Relaxed structures: In0.875Ga0.125P/In0.4375Ga0.5625P on GaAs(001)

Each layer is strained to the substrate's lattice, and an alloy is one quasirandom cell.

A superlattice of the two layers (Ga17In31P48), relaxed in r2SCAN:
96
Lattice="7.9917 0 0 0 7.9917 0 0 0 34.8803" pbc="T T T"
In 7.983 4.009 0.714
In 7.98 7.973 0.711
Ga 4.008 4.008 0.767
In 4.004 7.976 0.778
P 2.084 3.982 2.159
P 5.909 4.013 2.174
P 1.976 0.013 2.258
P 6.013 7.978 2.272
In 5.985 2.023 3.741
In 2.007 5.97 3.734
In 2.008 2.021 3.783
In 5.985 5.971 3.765
P 4.02 1.998 5.315
P 7.969 2.007 5.301
P 0.006 5.98 5.269
P 3.989 5.991 5.283
In 4.02 4.013 6.829
In 7.967 4.011 6.827
In 4.018 7.972 6.831
In 7.966 7.971 6.831
P 2.004 0.001 8.332
P 1.997 3.993 8.306
P 5.996 4.093 8.404
P 5.982 7.887 8.43
In 2.015 2.014 9.843
In 5.984 2.01 9.841
In 2.011 5.977 9.842
Ga 5.984 5.972 9.844
P 7.893 5.99 11.244
P 0.005 1.994 11.339
P 4.094 5.897 11.299
P 3.999 2.096 11.392
Ga 4.019 4.015 12.766
In 7.979 4.016 12.825
In 4.014 7.971 12.766
In 7.974 7.965 12.823
P 2.131 4.022 14.201
P 5.868 3.991 14.232
P 5.966 0.009 14.332
P 2.025 7.972 14.301
In 2.073 2.024 15.779
In 5.922 2.024 15.828
In 2.077 5.972 15.82
In 5.924 5.971 15.794
P 0.014 2.022 17.233
P 7.982 5.969 17.217
P 3.983 1.996 17.47
P 4.018 5.999 17.455
In 7.974 7.98 18.723
Ga 4.006 4.008 18.766
In 7.973 4.006 18.768
Ga 4.006 7.981 18.797
P 2.102 4.081 20.141
P 5.911 0.009 20.223
P 5.881 3.989 20.205
P 2.075 7.907 20.159
Ga 2.047 5.98 21.527
Ga 5.945 5.981 21.521
In 2.04 2.011 21.583
Ga 5.938 2.014 21.55
P 7.987 5.909 22.78
P 7.869 2.096 22.907
P 4.002 5.996 22.908
P 4.11 1.995 23.035
Ga 4.027 4.034 24.274
Ga 7.946 4.043 24.253
Ga 4.037 7.953 24.281
In 7.954 7.959 24.278
P 2 4.002 25.523
P 2.111 0.003 25.613
P 5.976 4.109 25.645
P 5.882 7.888 25.734
In 2.066 2.025 27.11
In 5.942 2.022 27.114
In 2.054 5.975 27.108
Ga 5.94 5.979 27.107
P 7.883 6.004 28.422
P 0.008 1.987 28.547
P 4.109 5.974 28.622
P 4.005 2.012 28.748
Ga 4.04 4.033 30.019
In 7.952 4.037 29.984
In 7.952 7.948 30.025
Ga 4.038 7.951 30
P 2.093 4.114 31.341
P 2.116 7.871 31.372
P 5.901 4 31.473
P 5.874 7.986 31.501
In 2.055 2.013 32.745
Ga 5.928 2.015 32.803
Ga 2.061 5.973 32.779
Ga 5.938 5.976 32.809
P 0.012 5.99 34.019
P 7.901 1.994 34.083
P 3.99 5.9 34.198
P 4.076 2.092 34.264
